Relaxed surfaces of AgZnInTe3 (C2221)

Miller indices refer to the conventional cell with roughly a = 18.6 Å, b = 6.4 Å, c = 6.4 Å. A slab's termination, or an adsorbate's site, needn't be the most stable one. Unless it was free, the lattice is the bulk crystal's, which may come from another functional.

A (310) slab (6 Ag, 6 In, 18 Te and 6 Zn atoms), relaxed in r2SCAN:
36
Lattice="6.346 0 0 0 13.5038 0 0 0 25.8705" pbc="T T F"
Te 1.592 1.12 6.767
Te 1.638 9.9 7.115
Te 1.486 5.66 7.396
Ag 2.717 12.354 7.781
In 2.72 3.234 7.991
Zn 2.818 7.818 8.082
Ag 0.425 1.178 9.261
In 0.114 10.128 9.421
Te 4.912 12.483 9.45
Zn 6.342 5.541 9.591
Te 4.881 7.756 9.634
Te 4.856 3.32 9.768
Te 1.634 5.459 11.736
Te 1.673 1.196 11.78
Ag 3.155 7.777 11.819
Te 1.635 10.101 11.809
In 3.296 12.377 11.761
Zn 3.269 3.333 11.943
Zn 0.096 1.086 13.927
Te 4.846 3.223 14.091
In 0.123 5.546 14.11
Te 4.808 7.822 14.061
Ag 6.328 10.146 14.051
Te 4.807 12.464 14.134
Te 1.683 1.099 16.102
Te 1.708 10.167 16.237
Zn 3.169 12.382 16.28
Te 1.739 5.44 16.42
In 3.287 7.795 16.45
Ag 3.598 3.241 16.609
Zn 5.991 10.105 17.789
In 5.893 1.185 17.879
Ag 5.89 5.569 18.09
Te 4.659 12.263 18.474
Te 4.811 8.022 18.755
Te 4.765 3.299 19.103

A (310) slab (6 Ag, 6 In, 18 Te and 6 Zn atoms), relaxed in r2SCAN:
36
Lattice="6.346 0 0 0 13.5038 0 0 0 25.8264" pbc="T T F"
Te 5.003 7.642 6.885
Te 4.546 3.456 7.173
Te 4.687 12.285 7.155
Ag 5.861 1.182 7.874
Zn 5.976 5.438 7.922
In 5.996 9.963 7.927
Ag 3.434 7.725 9.162
Zn 3.323 3.325 9.453
Te 1.705 5.514 9.505
In 3.209 12.455 9.546
Te 1.616 1.235 9.64
Te 1.797 9.991 9.656
Te 4.829 3.229 11.703
Te 4.813 7.833 11.656
Zn 0.067 1.082 11.819
In 0.099 5.539 11.823
Ag 0.06 10.111 11.858
Te 4.833 12.413 11.861
Te 1.66 0.998 13.965
Ag 3.233 3.3 13.968
In 3.272 7.872 14.003
Zn 3.24 12.329 14.007
Te 1.656 10.182 14.124
Te 1.64 5.578 14.171
Te 4.97 3.42 16.171
Te 4.789 12.176 16.186
In 0.036 0.956 16.281
Te 4.878 7.898 16.322
Zn 0.15 10.086 16.373
Ag 0.261 5.687 16.664
In 2.823 3.449 17.899
Zn 2.803 7.973 17.904
Ag 2.688 12.23 17.953
Te 1.514 1.126 18.672
Te 1.373 9.955 18.653
Te 1.83 5.769 18.942

A (011) slab (10 Ag, 10 In, 30 Te and 10 Zn atoms), relaxed in r2SCAN:
60
Lattice="8.9937 0 0 0 19.0754 0 0 0 23.4755" pbc="T T F"
Te 6.709 0.01 6.662
Te 2.211 12.994 6.756
Te 6.697 6.144 7.161
Te 6.735 12.853 7.219
Te 2.226 18.943 7.168
Te 2.209 6.219 7.25
Ag 4.566 1.186 7.815
In 8.851 1.168 7.81
Zn 4.347 13.942 7.824
Zn 0.103 13.987 7.842
Ag 8.896 7.518 7.922
In 4.5 7.527 7.978
Ag 6.725 17.82 9.101
Ag 2.177 11.669 9.159
Te 4.466 3.354 9.48
Te 8.947 3.358 9.509
Zn 2.221 4.841 9.479
Zn 6.707 4.843 9.451
Te 0.083 9.73 9.479
In 6.735 11.265 9.535
Te 4.601 15.901 9.519
In 2.264 17.449 9.533
Te 4.328 9.779 9.562
Te 8.881 15.929 9.563
Te 6.72 0.016 11.631
In 4.459 1.694 11.738
Ag 8.956 1.683 11.738
Te 6.708 6.295 11.721
Ag 4.459 7.974 11.738
In 8.956 8.025 11.738
Te 2.226 12.959 11.653
Zn 8.956 14.419 11.738
Zn 4.459 14.451 11.738
Te 2.197 0.016 11.845
Te 2.21 6.295 11.754
Te 6.692 12.959 11.823
Te 4.589 9.779 13.914
In 2.183 11.265 13.94
Te 0.036 15.929 13.913
In 6.653 17.449 13.943
Te 4.451 3.354 13.996
Te 8.964 3.358 13.967
Zn 2.21 4.843 14.024
Zn 6.696 4.841 13.996
Te 8.834 9.73 13.996
Te 4.316 15.901 13.957
Ag 6.74 11.669 14.316
Ag 2.192 17.82 14.375
In 4.418 7.527 15.498
Ag 0.021 7.518 15.553
Zn 8.814 13.987 15.634
In 0.067 1.168 15.665
Ag 4.351 1.186 15.661
Zn 4.571 13.942 15.651
Te 6.709 6.219 16.225
Te 2.22 6.144 16.315
Te 2.182 12.853 16.256
Te 6.691 18.943 16.308
Te 6.706 12.994 16.719
Te 2.208 0.01 16.814

A (100) slab (4 Ag, 4 In, 12 Te and 4 Zn atoms), relaxed in r2SCAN:
24
Lattice="6.346 0 0 0 6.373 0 0 0 33.4266" pbc="T T F"
Te 1.37 1.675 8.561
Te 4.976 4.698 8.561
Zn 3.173 0 8.651
Ag 3.173 3.186 10.094
In 0 0 10.389
Te 4.709 1.675 11.938
Te 1.637 4.698 11.938
In 3.173 0 13.592
Ag 0 3.186 13.609
Te 1.58 1.608 15.261
Te 4.766 4.765 15.261
Zn 0 0 16.704
Zn 3.173 3.186 16.722
Te 4.753 1.578 18.165
Te 1.593 4.795 18.165
Ag 3.173 0 19.818
In 0 3.186 19.835
Te 1.536 1.511 21.488
Te 4.81 4.862 21.488
In 3.173 3.186 23.037
Ag 0 0 23.332
Zn 0 3.186 24.775
Te 4.543 1.512 24.865
Te 1.803 4.861 24.865

A (201) slab (4 Ag, 4 In, 12 Te and 4 Zn atoms), relaxed in r2SCAN with the first 10 atoms held:
24
Lattice="6.373 0 0 -3.1865 11.456 0 0 0 24.5391" pbc="T T F"
Te 1.535 2.636 10.226
In 3.186 4.872 10.644
Te 1.578 7.151 11.022
Zn 3.186 9.223 11.56
Te 1.609 11.326 12.056
Ag 0 2.107 12.483
Te 4.838 4.394 12.867
Ag 0 6.681 13.251
Te -1.578 8.919 13.679
Zn 0 11.021 14.175
Te 4.301 0.936 7.197
Ag 3.019 10.82 8.005
Te 4.642 5.365 8.295
Ag -0.559 2.843 8.456
Zn -0.443 7.213 9.419
Te -1.568 9.595 9.493
In 3.294 0.474 9.727
Te 1.688 1.678 14.635
In 3.247 4.024 15.194
In 2.633 8.425 15.331
Te 1.33 6.066 15.75
Zn 5.933 1.455 16.09
Te 1.41 10.66 16.402
Te 5.007 3.517 17.231
